Relaxed surfaces of InSiAs (Imm2)

Miller indices refer to the conventional cell with roughly a = 4.1 Å, b = 12.6 Å, c = 6.0 Å. A slab's termination, or an adsorbate's site, needn't be the most stable one. Unless it was free, the lattice is the bulk crystal's, which may come from another functional.

A (010) slab (6 As, 6 In and 6 Si atoms), relaxed in r2SCAN+rVV10:
18
Lattice="4.0793 0 0 0 5.9422 0 0 0 30.681" pbc="T T F"
As 2.04 4.153 6.98
In 0 5.654 7.595
Si 0 1.754 9.13
Si 2.04 3.014 9.057
In 0 0.051 11.114
As 2.04 4.325 11.056
As 0 1.379 13.402
In 2.04 3.035 13.371
Si 0 0.019 15.341
Si 2.04 4.706 15.341
As 0 1.379 17.279
In 2.04 3.035 17.31
In 0 0.051 19.567
As 2.04 4.325 19.625
Si 0 1.754 21.551
Si 2.04 3.014 21.624
In 0 5.654 23.086
As 2.04 4.153 23.701
